Relaxed structures: SrZrO3/PbSnO3 on PbSnO3(001)

Each layer is strained to the substrate's lattice, and an alloy is one ordered cell. In a superlattice, the layers' middles were held while the interfaces relaxed.

Bulk SrZrO3, strained in its (001) plane, started from a⁻a⁻c⁻ tilts (SrZrO3), relaxed in r2SCAN:
{"group": "C2/c", "cell": {"a": 10.11, "b": 5.759, "c": 5.759, "beta": 124.48}, "sites": [["O", "4e", 0, 0.293, 0.75], ["O", "8f", 0.2313, 0.0536, 0.6777], ["Sr", "4e", 0, 0.257, 0.25], ["Zr", "4c", 0.25, 0.25, 0]]}
